Relaxed structures from a DFT study of gaseous CF3CO; name: trifluoroacetyl radical

They can include metastable forms and fragments. An ion may have rearranged or come apart. Learned potentials proposed many of the starting structures.

The neutral form of the molecule with SMILES FC(F)(F)[C]=O (2 C, 3 F and 1 O atoms, doublet), relaxed in ωB97X-D3(BJ):
6
pbc="F F F"
F -0.747 1.201 -0.714
C -0.422 0.095 -0.047
F -0.569 0.32 1.257
F -1.237 -0.894 -0.409
C 1.048 -0.305 -0.423
O 1.927 -0.417 0.336

The cation of the molecule with SMILES FC(F)(F)[C]=O (2 C, 3 F and 1 O atoms, charge +1, singlet), relaxed in ωB97X-D3(BJ):
6
pbc="F F F"
F -0.685 1.201 -0.685
C -0.565 0.13 0.027
F -0.797 0.309 1.286
F -1.16 -0.901 -0.473
C 1.065 -0.246 -0.051
O 2.142 -0.493 -0.104

The anion of the molecule with SMILES FC(F)(F)[C]=O (2 C, 3 F and 1 O atoms, charge -1, singlet), relaxed in ωB97X-D3(BJ):
6
pbc="F F F"
F -0.804 1.21 -0.678
C -0.372 0.078 -0.049
F -0.558 0.316 1.282
F -1.283 -0.889 -0.369
C 1.117 -0.337 -0.565
O 1.899 -0.379 0.379

The neutral form of the molecule with SMILES O=C=C(F)F (2 C, 2 F and 1 O atoms, singlet), relaxed in ωB97X-D3(BJ):
5
pbc="F F F"
O 1.909 -0.029 -0.626
C 0.801 -0.013 -0.263
C -0.447 0.006 0.145
F -0.946 -0.899 0.979
F -1.317 0.935 -0.235

The cation of the molecule with SMILES O=C=C(F)F (2 C, 2 F and 1 O atoms, charge +1, doublet), relaxed in ωB97X-D3(BJ):
5
pbc="F F F"
O 1.962 0.259 -0.227
C 0.853 0.113 -0.098
C -0.521 -0.068 0.061
F -0.957 -0.949 0.865
F -1.336 0.646 -0.6

The anion of the molecule with SMILES O=C=C(F)F (2 C, 2 F and 1 O atoms, charge -1, doublet), relaxed in ωB97X-D3(BJ):
5
pbc="F F F"
O 0.736 0.166 -1.197
C -0.111 0.241 -0.332
C -0.278 -0.339 0.986
F 0.862 -1.138 1.162
F -1.209 1.07 -0.619
